Relaxed structures: P42/mnm MgF2(100) on P42/nmc ZrO2(100)

4 cells of MgF2(100) on 3 of ZrO2(100), with [001] along [011]; the film is strained by +4.6% and −3.4% in the plane and +0.2% along its normal. The learned potential PET-MAD placed the film on the substrate, for up to three pairs of terminations. DFT then relaxed up to 6 Å on each side of the interface, with the rest of the substrate held and the rest of the film rigid, and the same atoms of each slab alone.

The interface (64 F, 32 Mg, 66 O and 33 Zr atoms), relaxed in r2SCAN+rVV10:
195
Lattice="3.5958 5.2012 0 -7.1917 5.2012 0 0 0 51.2" pbc="T T F"
O -1.799 3.429 6.814
O 1.797 3.429 6.814
O -5.395 6.178 6.758
O -1.799 6.178 6.758
O 1.797 6.178 6.758
O -1.799 8.63 6.814
Zr 0 2.107 7.098
Zr -3.596 7.309 7.098
Zr 0 7.309 7.098
Zr -5.393 4.759 8.363
Zr -1.797 4.759 8.363
Zr 1.799 4.759 8.363
O 0.001 0.749 8.617
O -3.594 5.95 8.617
O 0.001 5.95 8.617
O -3.597 3.389 8.651
O -0.001 3.389 8.651
O -3.597 8.59 8.651
O -5.396 4.185 10.427
O -1.8 4.185 10.427
O 1.796 4.185 10.427
O -1.797 1.598 10.582
Zr 0.003 2.546 10.585
O -5.393 6.799 10.582
O -1.797 6.799 10.582
Zr -3.593 7.747 10.585
Zr 0.003 7.747 10.585
O 0 1.041 12.269
O -3.596 3.642 12.269
O 0 3.642 12.269
Zr -5.394 5.201 12.269
Zr -1.798 5.201 12.269
Zr 1.798 5.201 12.269
O -3.596 6.242 12.269
O 0 6.242 12.269
O -3.596 8.843 12.269
O -1.798 1.56 14.067
Zr -3.596 2.601 14.067
Zr 0 2.601 14.067
O -5.394 4.16 14.067
O -1.798 4.16 14.067
O 1.798 4.16 14.067
O -5.394 6.761 14.067
O -1.798 6.761 14.067
Zr -3.596 7.802 14.067
O 0 1.041 15.865
O -3.596 3.642 15.865
O 0 3.642 15.865
Zr -5.394 5.201 15.865
Zr -1.798 5.201 15.865
Zr 1.798 5.201 15.865
O -3.596 6.242 15.865
O 0 6.242 15.865
O -3.596 8.843 15.865
O -1.798 1.56 17.663
Zr -3.596 2.601 17.663
Zr 0 2.601 17.663
O -5.394 4.16 17.663
O -1.798 4.16 17.663
O 1.798 4.16 17.663
O -5.394 6.761 17.663
O -1.798 6.761 17.663
Zr -3.596 7.802 17.663
O 0 1.041 19.461
O -3.596 3.642 19.461
O 0 3.642 19.461
Zr -5.394 5.201 19.461
Zr -1.798 5.201 19.461
Zr 1.798 5.201 19.461
O -3.596 6.242 19.461
O 0 6.242 19.461
O -3.596 8.843 19.461
O -1.78 1.653 21.123
O -1.86 6.793 21.077
Zr -0.029 2.643 21.224
Zr -0.053 7.671 21.172
Zr -3.59 7.778 21.175
O -5.471 4.149 21.324
O 1.659 4.229 21.272
O -1.447 4.291 21.344
O -5.381 6.723 21.309
O -3.267 3.598 22.867
O -0.091 6.192 22.889
O -4.071 8.495 23.014
O -0.051 0.88 23.088
Zr -5.322 5.253 23.09
Zr 1.835 4.856 23.282
O -3.42 6.09 23.264
O 0.083 3.546 23.419
Zr -1.673 4.935 23.395
O -1.838 8.774 24.187
Zr -0.015 7.657 24.482
O 1.592 6.339 24.714
Zr -3.47 7.565 24.785
Zr -0.23 2.118 24.868
O -5.483 6.57 24.923
O -1.439 6.349 25.144
O -2.004 3.679 25.199
O -4.42 9.2 25.331
F -4.409 3.341 26.449
F 0.588 3.258 26.557
F -3.241 6.331 26.723
F -0.676 1.124 26.754
Mg -2.833 4.256 27.132
Mg 2.415 4.407 27.178
Mg -1.239 6.791 27.24
Mg 0.934 1.604 27.661
F -2.937 2.342 28.038
F -1.217 4.989 28.02
F -6.511 4.908 28.137
F -4.725 7.795 28.225
F 1.443 5.05 28.725
F -3.861 4.971 28.776
F -2.027 7.57 28.826
F -0.228 2.403 28.967
Mg -1.975 1.675 29.605
Mg -5.502 4.207 29.634
Mg -0.177 4.279 29.622
Mg -3.7 6.848 29.625
F -5.399 6.104 30.433
F -1.835 3.519 30.462
F -0.028 6.1 30.466
F -3.551 8.67 30.53
F -0.918 0.882 31.077
F -4.483 3.487 31.105
F 0.898 3.521 31.093
F -2.695 6.081 31.092
Mg 0.747 1.662 31.948
Mg -2.849 4.263 31.948
Mg 2.545 4.263 31.948
Mg -1.051 6.864 31.948
F -3.025 2.446 32.826
F -6.62 5.047 32.826
F -1.227 5.047 32.826
F -4.822 7.647 32.826
F -0.328 2.447 33.364
F -3.924 5.048 33.364
F 1.47 5.048 33.364
F -2.126 7.648 33.364
Mg -1.951 1.662 34.244
Mg -5.547 4.263 34.244
Mg -0.153 4.263 34.244
Mg -3.749 6.863 34.244
F -1.775 3.479 35.124
F -5.371 6.08 35.124
F 0.023 6.08 35.124
F -3.573 8.681 35.124
F -0.878 0.881 35.664
F -4.473 3.481 35.664
F 0.92 3.481 35.664
F -2.675 6.082 35.664
Mg 0.747 1.662 36.543
Mg -2.849 4.263 36.543
Mg 2.545 4.263 36.543
Mg -1.051 6.864 36.543
F -3.025 2.446 37.422
F -6.62 5.047 37.422
F -1.227 5.047 37.422
F -4.822 7.647 37.422
F -0.328 2.447 37.96
F -3.924 5.048 37.96
F 1.47 5.048 37.96
F -2.126 7.648 37.96
Mg -1.951 1.662 38.84
Mg -5.547 4.263 38.84
Mg -0.153 4.263 38.84
Mg -3.749 6.863 38.84
F -1.789 3.486 39.713
F -5.385 6.087 39.713
F 0.009 6.087 39.713
F -3.587 8.688 39.713
F -0.894 0.888 40.29
F -4.49 3.489 40.29
F 0.904 3.489 40.29
F -2.692 6.09 40.29
Mg 0.747 1.662 41.156
Mg -2.849 4.263 41.156
Mg 2.545 4.263 41.156
Mg -1.051 6.864 41.156
F -2.983 2.421 42.007
F -6.579 5.022 42.007
F -1.186 5.022 42.007
F -4.781 7.623 42.007
F -0.241 2.389 42.673
F -3.837 4.99 42.673
F 1.557 4.99 42.673
F -2.039 7.59 42.673
Mg -2.005 1.704 43.511
Mg -5.601 4.304 43.511
Mg -0.207 4.304 43.511
Mg -3.803 6.905 43.511
F -1.609 3.355 44.442
F -5.205 5.956 44.442
F 0.188 5.956 44.442
F -3.407 8.556 44.442

The strained slab of P42/mnm MgF2(100) alone (64 F and 32 Mg atoms), relaxed in r2SCAN+rVV10:
96
Lattice="3.5958 5.2012 0 -7.1917 5.2012 0 0 0 32" pbc="T T F"
F -0.733 0.769 6.966
F -4.329 3.369 6.966
F 1.065 3.369 6.966
F -2.531 5.97 6.966
Mg 0.677 1.712 7.883
Mg -2.919 4.313 7.883
Mg 2.475 4.313 7.883
Mg -1.121 6.913 7.883
F -2.953 2.395 8.722
F -6.549 4.995 8.722
F -1.156 4.995 8.722
F -4.751 7.596 8.722
F -0.299 2.429 9.387
F -3.895 5.03 9.387
F 1.499 5.03 9.387
F -2.097 7.63 9.387
Mg -1.962 1.669 10.233
Mg -5.557 4.269 10.233
Mg -0.164 4.269 10.233
Mg -3.76 6.87 10.233
F -1.804 3.494 11.102
F -5.4 6.095 11.102
F -0.007 6.095 11.102
F -3.602 8.695 11.102
F -0.905 0.894 11.683
F -4.501 3.495 11.683
F 0.892 3.495 11.683
F -2.703 6.095 11.683
Mg 0.732 1.67 12.554
Mg -2.864 4.271 12.554
Mg 2.53 4.271 12.554
Mg -1.066 6.871 12.554
F -3.039 2.454 13.433
F -6.635 5.054 13.433
F -1.241 5.054 13.433
F -4.837 7.655 13.433
F -0.343 2.454 13.971
F -3.938 5.055 13.971
F 1.455 5.055 13.971
F -2.141 7.656 13.971
Mg -1.966 1.67 14.851
Mg -5.561 4.27 14.851
Mg -0.168 4.27 14.851
Mg -3.763 6.871 14.851
F -1.79 3.487 15.731
F -5.386 6.088 15.731
F 0.008 6.088 15.731
F -3.588 8.688 15.731
F -0.892 0.888 16.271
F -4.488 3.489 16.271
F 0.906 3.489 16.271
F -2.69 6.089 16.271
Mg 0.732 1.67 17.15
Mg -2.864 4.271 17.15
Mg 2.53 4.271 17.15
Mg -1.066 6.871 17.15
F -3.039 2.454 18.028
F -6.635 5.054 18.028
F -1.241 5.054 18.028
F -4.837 7.655 18.028
F -0.343 2.454 18.567
F -3.938 5.055 18.567
F 1.455 5.055 18.567
F -2.141 7.656 18.567
Mg -1.966 1.67 19.446
Mg -5.561 4.27 19.446
Mg -0.168 4.27 19.446
Mg -3.763 6.871 19.446
F -1.803 3.494 20.319
F -5.399 6.095 20.319
F -0.005 6.095 20.319
F -3.601 8.695 20.319
F -0.909 0.896 20.896
F -4.505 3.497 20.896
F 0.889 3.497 20.896
F -2.707 6.097 20.896
Mg 0.732 1.67 21.762
Mg -2.863 4.271 21.762
Mg 2.53 4.271 21.762
Mg -1.065 6.871 21.762
F -2.998 2.429 22.614
F -6.594 5.03 22.614
F -1.2 5.03 22.614
F -4.796 7.63 22.614
F -0.255 2.397 23.28
F -3.851 4.997 23.28
F 1.543 4.997 23.28
F -2.053 7.598 23.28
Mg -2.02 1.712 24.118
Mg -5.615 4.312 24.118
Mg -0.222 4.312 24.118
Mg -3.818 6.913 24.118
F -1.624 3.363 25.048
F -5.22 5.963 25.048
F 0.174 5.963 25.048
F -3.422 8.564 25.048
